Relaxed structures from a DFT study of these cases:
- an O vacancy with added H near the interface of amorphous Al2O3 on amorphous SiO2
- an O vacancy near the interface of amorphous Al2O3 on amorphous SiO2

They can include metastable forms and reference structures, such as a clean host or a free molecule. Learned potentials proposed many of the starting structures, and made any amorphous part.

A periodic cell (Al52HO147Si35, charge +3), relaxed in r2SCAN:
235
Lattice="11 0 0 0 11 0 0 0 24.3453" pbc="T T T"
Al 5.388 0.989 0.083
Al 2.516 2.872 0.085
O 2.866 6.315 0.151
Si 7.13 7.402 0.226
O 4.162 8.69 0.295
O 1.056 1.932 0.37
Si 8.929 5.148 0.418
O 4.095 2.137 0.49
Al 6.031 4.798 0.572
O 2.321 10.265 0.555
Al 0.824 0.193 0.73
Al 10.54 2.805 0.843
O 9.498 1.52 1.232
O 7.686 4.342 1.172
O 6.078 6.532 1.171
Al 9.867 7.748 1.169
O 8.1 8.287 1.237
Al 3.799 10.024 1.505
O 1.82 7.938 1.644
O 5.155 0.142 1.689
O 2.646 3.707 1.715
O 9.572 6.034 1.668
Al 2.4 6.276 1.881
Al 4.186 2.947 2.137
O 5.463 4.105 2.089
O 10.935 3.576 2.398
O 0.598 10.815 2.495
Al 8.517 1.245 2.581
O 10.492 8.483 2.586
Al 1.239 9.142 2.812
Al 7.435 9.059 2.807
O 7.511 10.806 2.802
Al 5.457 6.748 2.886
Al 7.162 4.078 2.989
Al 10.336 5.152 3.016
O 1.26 5.543 3.047
O 5.845 8.418 3.029
O 7.091 2.242 3.119
Al 1.543 3.662 3.143
O 3.713 6.419 3.128
O 3.054 9.813 3.095
Al 5.926 0.818 3.202
O 4.395 1.922 3.566
O 8.779 4.354 3.749
Al 0.305 0.808 3.901
O 1.598 1.978 3.893
O 9.6 1.327 4.011
O 6.409 5.613 3.95
O 8.393 8.374 4.123
Al 10.185 7.967 4.309
O 2.83 4.01 4.355
O 10.187 6.236 4.406
O 0.939 8.549 4.493
Al 3.835 10.237 4.581
O 5.521 10.782 4.646
Al 2.98 5.717 4.657
Al 3.131 2.271 4.896
Al 9.44 2.335 5.446
Al 9.199 5.106 5.392
O 2.977 0.463 5.543
O 10.86 3.351 5.503
O 0.233 10.848 5.481
O 3.521 8.766 5.558
Al 6.183 5.888 5.725
O 4.34 5.713 5.79
Al 7.873 8.208 5.803
Al 1.838 8.294 5.923
O 8.41 3.6 6.145
O 1.928 6.561 6.105
O 8.072 6.362 6.176
O 6.112 7.67 6.231
O 7.9 9.999 6.221
Al 6.422 10.989 6.173
O 9.778 8.343 6.265
Al 9.681 10.353 6.446
Al 1.609 0.111 6.565
O 6.515 1.593 6.638
O 3.415 2.9 6.579
O 9.51 1.166 6.775
Al 4.681 8.472 6.798
O 6.06 4.502 6.894
O 10.328 5.47 6.884
Al 7.079 3.097 7.128
Al 10.996 3.892 7.132
Al 4.293 4.423 7.129
O 5.419 9.993 7.26
O 1.695 9.455 7.369
Al 9.391 6.762 7.579
O 1.299 1.363 7.758
O 1.563 4.193 7.823
Al 1.798 5.921 7.769
Al 2.598 2.754 8.241
O 10.094 10.387 8.24
Al 10.529 1.241 8.311
O 3.51 5.836 8.296
O 10.146 3.021 8.453
O 3.868 8.364 8.486
O 8.457 8.018 8.615
O 4.31 3.435 8.746
O 7.321 3.237 8.938
O 8.672 5.643 8.929
O 0.629 6.682 8.855
Al 5.773 9.869 8.95
Al 2.365 9.253 9.024
Al 8.793 9.662 9.126
Al 4.545 6.781 9.348
O 7.331 10.586 9.304
Al 8.95 3.944 9.363
Al 7.441 6.768 9.539
Al 5.744 3.83 9.639
O 5.963 5.653 9.557
O 5.033 0.293 9.692
O 5.983 8.192 9.729
O 1.949 2.665 9.962
O 2.457 10.721 10.014
O 10.876 0.947 10.222
Al 6.638 0.943 10.469
O 1.967 8.117 10.492
Al 0.585 6.881 10.569
Al 1.61 1.156 10.829
O 8.312 1.385 10.875
O 9.756 4.114 10.917
O 9.347 9.953 10.861
O 5.862 2.68 11.068
Al 4.088 10.891 11.114
Si 9.624 0.575 11.227
O 4.252 6.875 11.161
H 9.914 9.19 11.201
Al 1.64 3.792 11.317
O 7.585 7.142 11.296
O 10.216 7.671 11.298
Al 5.831 7.9 11.558
O 4.117 9.214 11.639
Si 3.117 7.964 11.674
O 3.265 3.955 11.818
O 1.133 5.585 11.814
O 5.898 0.088 11.915
O 3.007 0.858 12.13
O 7.515 4.192 12.245
O 0.906 2.447 12.268
Si 8.946 7.262 12.256
Si 9.109 4.346 12.375
Si 6.317 3.204 12.6
O 10.115 0.709 12.743
O 9.299 5.852 12.908
O 2.336 7.564 13.004
O 6.052 8.257 13.189
O 8.672 8.429 13.307
Si 10.739 2.082 13.398
O 9.726 3.323 13.441
Si 3.626 3.952 13.373
O 5.236 4.096 13.399
Si 1.628 6.15 13.431
Si 6.156 0.418 13.512
O 6.744 1.931 13.492
Si 3.235 1.007 13.792
O 2.735 5.149 14.024
O 4.671 0.37 14.145
O 3.209 2.579 14.134
Si 7.271 8.768 14.106
O 7.17 10.399 14.21
O 2.085 0.151 14.492
O 0.44 6.394 14.452
O 0.168 1.783 14.892
O 7.295 8.014 15.488
Si 1.03 0.627 15.657
Si 10.909 6.502 16.035
O 0.129 10.414 16.137
O 9.674 5.492 16.308
O 10.393 8.003 16.325
O 1.852 1.263 16.847
O 1.167 6.14 16.953
Si 6.886 7.914 17.055
O 5.403 7.302 17.169
Si 10.667 9.315 17.244
O 1.674 3.686 17.638
O 6.983 9.46 17.588
O 8.197 1.167 17.666
Si 8.835 5.512 17.728
O 7.785 6.738 17.691
O 8.22 4.001 17.919
O 3.182 8.284 17.857
Si 1.876 5.221 18.084
O 3.435 5.651 18.051
O 9.411 9.88 18.058
Si 1.873 2.188 18.167
Si 4.205 7.074 18.207
Si 7.986 10.607 18.23
O 0.736 8.967 18.378
Si 8.034 2.529 18.616
O 3.307 2.002 18.887
O 9.845 6.014 18.884
Si 2.227 8.982 18.953
O 0.748 1.67 19.232
O 6.542 2.315 19.242
O 2.678 10.493 19.192
O 1.214 5.365 19.56
O 7.406 10.86 19.73
O 4.693 7.175 19.763
Si 3.362 0.749 19.924
O 9.083 2.456 19.867
O 4.876 0.392 20.221
Si 6.353 1.014 20.216
Si 10.761 5.755 20.196
O 2.357 8.115 20.311
Si 0.811 1.318 20.837
O 9.897 4.687 21.031
Si 3.68 7.484 21.003
O 2.4 1.134 21.198
Si 9.643 3.137 21.239
O 10.98 0.022 21.299
O 0.002 6.894 21.278
O 0.096 2.524 21.637
O 6.566 1.479 21.724
O 3.385 6.175 21.89
O 4.347 8.594 21.975
O 9.828 8.941 22.159
O 8.591 2.901 22.449
Si 10.054 10.485 22.536
Si 10.977 7.858 22.56
O 8.658 0.281 22.677
Si 7.726 1.584 22.83
O 1.478 8.368 22.88
O 2.511 4.032 23.199
Si 3.444 5.334 23.262
Si 5.054 9.13 23.291
O 5.125 10.704 23.336
O 6.47 8.356 23.498
O 4.97 4.888 23.608
O 8.002 6.198 23.886
O 10.486 7.276 24.002
O 10.742 10.474 23.99
O 6.923 1.745 24.23
O 10.04 4.172 24.23
Al 2.361 8.358 24.333

A periodic cell (Al52HO147Si35, charge +3), relaxed in r2SCAN:
235
Lattice="11 0 0 0 11 0 0 0 24.3453" pbc="T T T"
Al 5.39 1.014 0.085
Al 2.515 2.894 0.07
O 2.881 6.349 0.129
Si 7.138 7.44 0.214
O 4.159 8.749 0.295
O 1.043 1.966 0.353
Si 8.935 5.191 0.403
O 4.087 2.149 0.475
Al 6.033 4.822 0.558
O 2.306 10.32 0.56
Al 0.791 0.237 0.749
Al 10.536 2.843 0.844
O 7.692 4.379 1.147
O 6.082 6.56 1.144
O 9.52 1.538 1.249
Al 9.874 7.79 1.15
O 8.107 8.326 1.226
Al 3.792 10.079 1.51
O 1.837 7.992 1.629
O 5.164 0.178 1.691
O 2.661 3.735 1.69
O 9.571 6.079 1.651
Al 2.408 6.328 1.848
Al 4.191 2.96 2.124
O 5.471 4.111 2.061
O 10.936 3.613 2.398
O 0.583 10.858 2.514
Al 8.543 1.275 2.612
O 10.504 8.515 2.567
Al 7.458 9.09 2.821
Al 1.241 9.194 2.799
O 7.53 10.838 2.815
Al 5.467 6.784 2.856
Al 7.172 4.109 2.97
Al 10.344 5.201 2.991
O 1.27 5.584 3
O 5.87 8.444 3.016
O 7.11 2.277 3.107
Al 1.56 3.699 3.105
O 3.723 6.463 3.09
O 3.05 9.877 3.097
Al 5.944 0.856 3.205
O 4.406 1.961 3.573
O 8.789 4.417 3.727
O 1.643 2.006 3.821
Al 0.334 0.856 3.935
O 6.397 5.633 3.906
O 9.62 1.355 4.045
O 8.418 8.408 4.138
O 2.822 4.059 4.341
Al 10.201 8.005 4.291
O 10.216 6.274 4.384
O 0.933 8.63 4.482
Al 2.994 5.769 4.612
Al 3.83 10.32 4.581
O 5.53 10.803 4.63
Al 3.118 2.327 4.893
Al 9.16 5.188 5.364
Al 9.522 2.289 5.533
O 3.527 8.829 5.537
O 0.248 10.918 5.545
O 2.971 0.535 5.562
O 0.044 3.11 5.652
Al 6.2 5.932 5.686
O 4.349 5.755 5.753
Al 7.912 8.193 5.836
Al 1.846 8.369 5.899
O 1.943 6.617 6.013
O 8.513 3.616 6.126
O 8.024 6.363 6.09
Al 6.474 10.996 6.141
O 7.94 9.993 6.22
O 6.114 7.702 6.253
O 9.838 8.327 6.276
O 6.554 1.628 6.505
Al 9.7 10.358 6.521
Al 1.627 0.19 6.626
O 3.367 2.972 6.593
O 6.061 4.497 6.814
O 10.358 5.447 6.793
Al 4.698 8.549 6.764
O 9.476 1.159 6.887
Al 7.117 3.119 7.017
Al 4.295 4.471 7.074
Al 0.012 3.883 7.173
O 5.439 10.058 7.231
O 1.746 9.506 7.372
Al 9.735 6.881 7.638
Al 1.794 5.986 7.66
O 1.341 1.4 7.889
O 1.547 4.276 7.933
O 3.497 5.953 8.247
Al 2.608 2.829 8.301
O 10.138 10.367 8.29
Al 10.528 1.228 8.404
O 10.193 3.042 8.54
O 0.501 6.986 8.504
O 3.948 8.469 8.501
O 8.556 8.038 8.598
O 4.304 3.543 8.736
O 7.341 3.26 8.82
O 8.84 5.66 8.894
Al 5.75 9.843 8.929
Al 2.38 9.264 9.032
Al 8.913 3.944 9.317
Al 4.621 6.837 9.278
Al 8.84 9.666 9.254
O 7.309 10.578 9.266
Al 5.808 3.858 9.522
O 6.044 5.676 9.46
Al 7.572 6.769 9.451
O 4.982 0.226 9.718
O 6.042 8.173 9.72
O 2.152 2.679 10.145
O 2.396 10.689 10.081
O 10.834 0.982 10.28
Al 0.511 6.917 10.262
O 2.016 7.935 10.406
Al 6.635 0.86 10.461
H 10.654 4.84 10.815
O 0.657 5.189 10.751
Al 1.562 1.129 10.869
O 8.255 1.407 10.92
O 9.28 9.949 10.906
O 5.903 2.7 10.951
O 9.428 4.144 10.996
O 4.336 6.846 11.11
O 7.665 7.043 11.248
O 10.259 7.516 11.217
Al 4.031 10.84 11.153
Si 9.535 0.481 11.252
Al 1.5 3.765 11.375
Al 5.979 7.717 11.507
Si 3.125 7.842 11.656
O 3.904 9.207 11.753
O 5.81 0.091 11.932
O 3.002 0.905 12.178
Si 9.033 7.28 12.212
O 0.811 2.401 12.281
Si 6.163 3.169 12.517
O 7.304 4.282 12.532
Si 8.91 4.386 12.525
O 9.999 0.701 12.786
O 2.248 4.598 12.804
O 4.826 3.971 12.975
O 9.287 5.875 12.984
O 2.411 7.234 12.956
O 6.068 8.242 13.101
O 8.682 8.423 13.276
Si 10.62 2.055 13.409
Si 6.066 0.392 13.525
O 6.522 1.96 13.514
O 9.624 3.315 13.472
Si 3.169 0.942 13.84
Si 3.49 3.977 13.836
Si 2.054 5.976 13.906
Si 7.276 8.758 14.045
O 4.598 0.307 14.207
O 7.123 10.39 14.181
O 3.114 2.511 14.32
O 1.985 0.1 14.488
O 0.669 6.195 14.626
O 3.258 5.283 14.784
O 0.108 1.793 14.899
O 7.247 8.003 15.435
Si 0.943 0.615 15.653
Si 10.995 6.436 16.148
O 0.031 10.414 16.14
O 10.459 7.948 16.309
O 9.769 5.412 16.364
O 1.807 1.239 16.824
Si 6.904 7.874 17.017
O 1.21 6.163 17.144
O 5.44 7.218 17.186
Si 10.665 9.274 17.24
O 1.723 3.666 17.648
O 7.846 6.709 17.619
O 6.991 9.417 17.569
O 8.254 1.109 17.685
Si 8.872 5.47 17.748
O 3.225 8.236 17.834
O 8.25 3.961 17.928
O 9.405 9.774 18.09
Si 1.878 2.149 18.154
Si 1.917 5.168 18.208
O 3.474 5.611 18.196
Si 4.25 7.044 18.245
Si 7.999 10.547 18.238
O 0.778 8.972 18.339
Si 8.072 2.483 18.623
O 3.319 1.952 18.854
O 9.856 5.992 18.921
Si 2.264 8.949 18.919
O 0.757 1.63 19.217
O 6.567 2.268 19.215
O 2.731 10.45 19.171
O 1.197 5.229 19.659
O 7.406 10.811 19.73
O 4.752 7.228 19.787
Si 3.382 0.716 19.912
O 9.104 2.431 19.887
O 4.893 0.383 20.239
Si 6.375 0.987 20.215
Si 10.751 5.712 20.248
O 2.371 8.075 20.276
Si 0.826 1.323 20.834
Si 3.703 7.504 21.007
O 9.824 4.69 21.076
O 2.411 1.1 21.177
O 10.952 0.074 21.337
Si 9.667 3.121 21.256
O 0.032 6.866 21.3
O 0.164 2.584 21.591
O 6.61 1.491 21.705
O 3.411 6.185 21.872
O 4.326 8.634 21.982
O 9.861 8.937 22.134
O 8.671 2.821 22.491
Si 0.011 7.864 22.555
Si 10.046 10.474 22.559
O 8.617 0.204 22.718
Si 7.74 1.547 22.846
O 1.505 8.405 22.851
O 2.516 4.057 23.184
Si 3.453 5.355 23.253
Si 5.054 9.169 23.289
O 5.134 10.744 23.319
O 6.466 8.388 23.487
O 4.978 4.901 23.589
O 8.024 6.25 23.867
O 10.531 7.303 24.003
O 10.734 10.46 24.014
O 6.928 1.756 24.229
O 10.047 4.21 24.224
Al 2.359 8.435 24.322

A periodic cell (Al52HO147Si35, charge +3), relaxed in r2SCAN:
235
Lattice="11 0 0 0 11 0 0 0 24.3453" pbc="T T T"
Al 5.386 1.013 0.08
Al 2.508 2.892 0.067
O 2.874 6.345 0.124
Si 7.134 7.438 0.212
O 4.154 8.747 0.29
O 1.037 1.963 0.351
Si 8.931 5.188 0.403
O 4.08 2.145 0.471
Al 6.027 4.818 0.553
O 2.302 10.317 0.557
Al 0.787 0.234 0.747
Al 10.531 2.841 0.843
O 7.687 4.377 1.145
O 6.075 6.557 1.138
Al 9.87 7.786 1.149
O 9.514 1.537 1.249
O 8.104 8.322 1.225
Al 3.787 10.076 1.506
O 1.828 7.987 1.625
O 5.16 0.175 1.685
O 2.652 3.732 1.687
O 9.569 6.075 1.651
Al 2.401 6.323 1.844
Al 4.183 2.957 2.12
O 5.465 4.105 2.054
O 10.931 3.613 2.396
O 0.578 10.853 2.512
Al 8.537 1.273 2.611
O 10.498 8.51 2.567
Al 5.458 6.781 2.849
Al 7.455 9.086 2.82
Al 1.236 9.188 2.797
O 7.524 10.835 2.812
Al 7.164 4.107 2.967
Al 10.335 5.196 2.996
O 1.27 5.581 3.01
O 5.866 8.44 3.012
O 7.103 2.274 3.106
Al 1.554 3.694 3.105
O 3.716 6.46 3.083
O 3.044 9.87 3.092
Al 5.938 0.851 3.2
O 4.4 1.954 3.567
O 8.78 4.412 3.729
O 1.634 2.001 3.821
Al 0.326 0.85 3.933
O 6.386 5.629 3.897
O 9.614 1.353 4.044
O 8.414 8.409 4.14
O 2.82 4.051 4.336
Al 10.195 8.001 4.291
O 10.209 6.27 4.388
O 0.927 8.626 4.482
Al 2.977 5.766 4.602
Al 3.824 10.31 4.577
O 5.524 10.796 4.623
Al 3.114 2.319 4.888
Al 9.147 5.188 5.367
Al 9.516 2.292 5.529
O 3.517 8.824 5.536
O 0.241 10.914 5.543
O 2.966 0.528 5.557
O 0.031 3.124 5.639
O 4.336 5.755 5.74
Al 6.187 5.933 5.676
Al 7.904 8.186 5.837
Al 1.837 8.363 5.902
O 1.93 6.612 6.017
O 8.503 3.614 6.13
O 8.001 6.358 6.073
Al 6.466 10.987 6.133
O 7.934 9.988 6.221
O 6.101 7.702 6.255
O 9.832 8.322 6.281
O 6.545 1.62 6.497
Al 9.694 10.358 6.521
Al 1.623 0.184 6.623
O 3.366 2.963 6.586
O 6.048 4.495 6.802
O 10.335 5.45 6.804
Al 4.685 8.546 6.768
O 9.475 1.162 6.884
Al 7.096 3.115 7
Al 4.283 4.472 7.063
Al 0.014 3.891 7.163
O 5.428 10.057 7.228
O 1.737 9.502 7.372
Al 1.797 5.988 7.67
Al 9.755 6.899 7.655
O 1.336 1.399 7.88
O 1.551 4.274 7.915
O 3.502 5.949 8.238
Al 2.608 2.825 8.294
O 10.136 10.371 8.289
Al 10.53 1.229 8.398
O 10.194 3.047 8.536
O 0.503 6.987 8.509
O 3.934 8.463 8.5
O 8.556 8.044 8.602
O 4.301 3.543 8.724
O 7.33 3.26 8.81
O 8.828 5.668 8.907
Al 5.751 9.852 8.922
Al 2.362 9.252 9.038
Al 8.898 3.951 9.265
Al 4.618 6.836 9.274
Al 8.842 9.672 9.258
O 7.31 10.585 9.261
O 6.043 5.679 9.45
Al 5.797 3.865 9.511
Al 7.558 6.786 9.453
O 4.985 0.234 9.714
O 6.036 8.182 9.711
O 2.168 2.675 10.133
O 2.395 10.684 10.084
O 10.837 0.993 10.273
Al 0.513 6.861 10.279
O 2.007 7.936 10.412
Al 6.638 0.867 10.451
O 0.693 5.187 10.749
Al 1.57 1.139 10.864
O 8.261 1.437 10.902
O 5.893 2.703 10.941
H 10.401 4.675 10.859
O 9.269 9.971 10.912
O 9.457 4.168 10.989
O 4.337 6.833 11.104
Al 4.032 10.835 11.143
Si 9.536 0.503 11.244
O 7.647 7.067 11.25
O 10.247 7.527 11.19
Al 1.519 3.798 11.347
Al 5.953 7.759 11.508
Si 3.126 7.832 11.644
O 3.946 9.185 11.717
O 5.825 0.09 11.925
O 3.013 0.898 12.177
Si 9.028 7.309 12.193
O 0.829 2.417 12.264
Si 6.168 3.166 12.504
O 7.329 4.266 12.482
Si 8.918 4.409 12.558
O 9.999 0.729 12.778
O 2.273 4.595 12.81
O 4.856 3.984 12.99
O 9.284 5.901 12.974
O 2.433 7.242 12.964
O 6.073 8.252 13.113
O 8.69 8.438 13.273
Si 10.65 2.069 13.397
Si 6.081 0.393 13.518
O 6.539 1.962 13.501
O 9.655 3.336 13.469
Si 3.186 0.943 13.837
Si 3.508 3.981 13.839
Si 2.071 5.974 13.901
Si 7.286 8.766 14.049
O 4.615 0.307 14.201
O 7.138 10.399 14.184
O 3.139 2.511 14.317
O 2.002 0.102 14.488
O 0.683 6.189 14.619
O 3.273 5.286 14.79
O 0.131 1.803 14.888
O 7.264 8.008 15.438
Si 0.955 0.618 15.648
Si 0.006 6.437 16.139
O 0.035 10.421 16.127
O 10.473 7.951 16.296
O 9.775 5.417 16.355
O 1.814 1.239 16.825
Si 6.912 7.875 17.018
O 1.214 6.162 17.143
O 5.449 7.215 17.184
Si 10.673 9.278 17.226
O 1.723 3.664 17.649
O 7.855 6.71 17.618
O 6.994 9.417 17.571
O 8.261 1.11 17.679
Si 8.881 5.47 17.742
O 3.231 8.232 17.826
O 8.259 3.96 17.919
O 9.411 9.774 18.076
Si 1.881 2.148 18.155
Si 1.922 5.167 18.206
O 3.479 5.607 18.19
Si 4.256 7.041 18.241
Si 8.006 10.548 18.233
O 0.787 8.98 18.325
Si 8.079 2.483 18.617
O 3.322 1.954 18.857
O 9.865 5.986 18.916
Si 2.271 8.949 18.91
O 0.761 1.623 19.216
O 6.574 2.27 19.208
O 2.744 10.448 19.161
O 1.205 5.23 19.659
O 7.416 10.815 19.726
O 4.752 7.225 19.784
Si 3.388 0.713 19.909
O 9.109 2.432 19.883
O 4.901 0.383 20.232
Si 6.382 0.989 20.209
Si 10.757 5.709 20.246
O 2.372 8.075 20.267
Si 0.828 1.316 20.832
Si 3.701 7.502 21.002
O 9.832 4.686 21.075
O 2.414 1.088 21.174
O 10.948 0.071 21.337
Si 9.674 3.117 21.254
O 0.032 6.866 21.296
O 0.17 2.579 21.587
O 6.613 1.495 21.699
O 3.406 6.184 21.868
O 4.325 8.632 21.977
O 9.857 8.933 22.132
O 8.678 2.814 22.488
Si 0.008 7.862 22.553
Si 10.041 10.47 22.558
O 8.611 0.199 22.716
Si 7.739 1.546 22.843
O 1.502 8.404 22.847
O 2.511 4.054 23.18
Si 3.448 5.352 23.248
Si 5.051 9.168 23.285
O 5.132 10.742 23.313
O 6.463 8.387 23.485
O 4.973 4.898 23.584
O 8.022 6.249 23.866
O 10.528 7.3 24.002
O 10.729 10.457 24.013
O 6.923 1.757 24.223
O 10.043 4.208 24.223
Al 2.355 8.432 24.319

A periodic cell (Al52HO147Si35, charge +1), relaxed in r2SCAN:
235
Lattice="11 0 0 0 11 0 0 0 24.3453" pbc="T T T"
Al 2.384 8.425 0.032
Al 5.372 1.031 0.112
Al 2.494 2.924 0.128
O 2.883 6.362 0.207
Si 7.114 7.439 0.233
O 1.032 1.972 0.333
O 4.182 8.756 0.325
Si 8.889 5.184 0.412
O 4.082 2.184 0.482
Al 5.984 4.837 0.575
O 2.342 10.316 0.573
Al 0.829 0.234 0.714
Al 10.508 2.829 0.819
O 7.638 4.37 1.129
O 9.458 1.532 1.158
O 6.061 6.563 1.173
Al 9.838 7.779 1.217
O 8.082 8.334 1.231
Al 3.804 10.062 1.573
O 5.127 0.22 1.718
O 9.522 6.064 1.656
O 1.871 8.019 1.69
O 2.63 3.694 1.768
Al 2.38 6.339 1.934
O 5.425 4.125 2.07
Al 4.17 2.95 2.164
O 10.911 3.55 2.39
Al 8.5 1.275 2.535
O 0.595 10.886 2.475
O 10.505 8.554 2.581
Al 7.406 9.107 2.813
Al 1.242 9.22 2.843
O 7.485 10.849 2.764
O 1.191 5.543 2.95
Al 5.434 6.791 2.91
Al 7.118 4.119 2.983
Al 10.317 5.158 2.977
O 5.802 8.475 2.963
O 7.081 2.284 3.082
Al 5.926 0.871 3.242
Al 1.511 3.689 3.191
O 3.689 6.445 3.189
O 3.051 9.913 3.153
O 4.412 2.001 3.629
O 8.745 4.395 3.681
Al 0.307 0.886 3.896
O 9.586 1.362 3.944
O 1.653 1.999 3.893
O 6.337 5.614 3.943
O 8.382 8.404 4.076
O 10.155 6.285 4.31
Al 10.188 8.014 4.308
O 2.762 4.07 4.449
O 0.964 8.578 4.485
Al 3.854 10.307 4.654
O 5.54 10.842 4.666
Al 3.046 5.755 4.766
Al 3.152 2.338 4.981
Al 9.105 5.22 5.319
Al 9.394 2.386 5.37
O 10.87 3.316 5.381
O 0.229 10.905 5.438
O 2.988 0.541 5.605
O 3.548 8.823 5.587
Al 6.201 5.953 5.765
Al 7.871 8.228 5.779
O 4.371 5.729 5.894
Al 1.864 8.351 5.925
O 7.984 6.406 6.01
O 8.386 3.667 6.059
O 1.98 6.61 6.072
O 6.086 7.747 6.143
O 7.955 10.046 6.103
Al 6.486 0.041 6.208
O 9.833 8.356 6.178
Al 9.676 10.434 6.419
Al 1.578 0.135 6.567
O 6.534 1.684 6.58
O 9.469 1.25 6.714
O 3.52 2.96 6.721
O 10.288 5.501 6.699
Al 4.714 8.552 6.861
Al 10.938 3.938 6.984
O 6.101 4.602 7.026
Al 7.112 3.171 7.127
Al 4.343 4.53 7.307
O 1.661 9.493 7.333
O 5.585 10.013 7.261
Al 9.813 6.928 7.6
O 1.233 1.442 7.678
O 1.506 4.243 7.651
Al 1.797 5.958 7.728
Al 2.421 2.785 8.172
O 10.096 10.495 8.17
Al 10.47 1.316 8.298
O 10.145 3.12 8.365
O 3.413 5.817 8.444
O 0.464 6.903 8.476
O 8.767 8.123 8.524
O 3.975 8.723 8.5
O 8.713 5.705 8.745
O 7.409 3.268 8.926
O 4.37 3.671 9.024
Al 2.386 9.321 9.005
Al 5.686 9.592 8.994
Al 8.932 9.714 9.228
Al 8.992 4.058 9.303
O 7.303 10.361 9.343
Al 7.747 7.006 9.41
O 6.206 7.899 9.634
O 5.032 0.106 9.711
Al 5.944 3.625 9.843
O 1.952 2.76 9.887
O 2.373 10.822 9.945
Al 3.917 5.256 10.126
O 10.81 1.069 10.152
Al 0.652 6.668 10.271
O 1.896 8.077 10.279
Al 6.644 0.607 10.525
O 5.743 5.265 10.453
Al 1.562 1.265 10.761
O 9.525 9.893 10.837
O 8.26 1.231 10.922
O 9.643 4.135 10.912
O 5.93 2.384 11.111
O 4.042 6.803 11.115
Al 3.974 10.809 11.075
Si 9.633 0.444 11.184
Al 1.408 4.052 11.153
O 7.812 6.789 11.152
O 10.358 7.303 11.221
Al 5.905 6.978 11.259
Si 2.951 7.923 11.56
O 3.202 4.266 11.665
O 3.694 9.275 11.801
O 3.024 0.974 12.025
O 5.768 10.896 11.951
O 0.889 2.468 12.115
Si 9.081 7.134 12.159
O 7.497 3.994 12.39
Si 9.051 4.319 12.396
Si 6.38 2.898 12.632
O 10.158 0.69 12.698
O 2.074 7.366 12.798
O 6.023 7.723 12.844
O 0.946 4.951 12.894
O 9.279 5.775 13.037
O 8.582 8.276 13.184
Si 10.782 2.059 13.279
O 5.21 3.774 13.306
Si 3.633 4.011 13.258
O 9.809 3.333 13.417
H 0.174 4.635 13.4
Si 6.031 0.209 13.517
O 6.826 1.642 13.54
Si 3.16 1.096 13.665
Si 1.795 6.111 13.756
O 2.977 2.69 13.943
Si 7.083 8.392 13.856
O 3.169 5.324 14.105
O 4.578 0.52 14.163
O 6.816 9.987 14.167
O 2.039 0.185 14.375
O 0.175 1.825 14.816
O 0.807 6.508 14.92
O 7.082 7.706 15.316
Si 1.029 0.668 15.559
O 0.12 10.492 16.143
Si 0.038 6.583 16.346
O 9.85 5.49 16.466
O 10.412 8.055 16.53
O 1.912 1.319 16.719
Si 6.889 7.808 16.917
O 5.437 7.181 17.274
Si 10.69 9.446 17.307
O 1.153 6.272 17.447
O 7.079 9.387 17.376
O 8.16 1.165 17.618
O 7.862 6.732 17.634
O 1.62 3.689 17.704
Si 8.887 5.502 17.793
O 3.165 8.124 17.83
O 8.244 3.994 17.914
Si 1.849 2.147 18.092
O 9.428 9.97 18.139
Si 7.941 10.583 18.135
Si 1.871 5.151 18.348
O 3.449 5.542 18.312
Si 4.225 6.984 18.294
O 0.814 9.204 18.418
Si 8.035 2.518 18.583
O 3.25 1.998 18.888
Si 2.315 8.978 18.896
O 3.021 10.407 19.016
O 0.714 1.469 19.062
O 9.799 5.965 19.053
O 6.536 2.333 19.203
O 7.244 10.808 19.594
O 1.153 5.127 19.805
O 4.696 7.231 19.839
Si 3.368 0.711 19.875
O 9.069 2.429 19.854
Si 6.357 1.046 20.193
O 2.347 8.168 20.303
O 4.85 0.567 20.391
Si 10.705 5.642 20.362
Si 0.737 1.236 20.69
Si 3.653 7.551 21.05
O 2.279 0.881 21.08
O 10.704 0.137 21.241
Si 9.694 3.044 21.233
O 9.742 4.633 21.181
O 0.252 2.607 21.379
O 0.046 6.765 21.432
O 6.75 1.516 21.658
O 3.346 6.241 21.93
O 4.312 8.674 22.006
O 9.919 8.894 22.11
O 8.893 2.56 22.546
Si 9.992 10.438 22.534
Si 0.043 7.841 22.617
O 8.494 10.987 22.816
Si 7.78 1.432 22.88
O 1.543 8.373 22.897
O 2.482 4.094 23.246
Si 3.42 5.391 23.298
Si 5.056 9.188 23.313
O 5.16 10.76 23.336
O 6.452 8.376 23.488
O 4.955 4.937 23.586
O 8.005 6.262 23.872
O 10.803 10.523 23.911
O 10.543 7.356 24.078
O 6.917 1.746 24.21
O 10.007 4.217 24.226
